Relaxed point defects in OsCo3Sb12 (R-3)

Each is one defect in a periodic cell, named by the atoms that it adds and removes. Nearby atoms may have rearranged, and its site needn't be the most stable one. Unless it was free, the lattice is the bulk crystal's, which may come from another functional.

One interstitial Sr atom (Co3OsSb12Sr, net moment 1 μB), relaxed in r2SCAN with the lattice free:
17
Lattice="0 0 7.9612 -6.528 3.769 10.6149 -6.528 -3.769 -10.6149" pbc="T T T"
Os -6.522 -3.761 -6.668
Sr -6.522 -3.761 -2.687
Co -9.786 -1.876 -1.361
Co -3.258 -1.876 -1.361
Sb -5.452 -1.773 -0.067
Sb -9.798 -0.655 0.9
Sb -2.25 -0.059 2.586
Sb -7.709 -1.84 2.654
Co -6.522 0.008 3.947
Sb -4.322 -1.276 4.34
Sb -5.335 1.857 5.24
Sb -10.793 0.076 5.307
Sb -7.573 -0.613 6.208
Sb -3.246 0.672 6.994
Sb -7.591 1.789 7.961
Sb -5.47 0.63 9.647
Sb -8.722 1.293 11.515
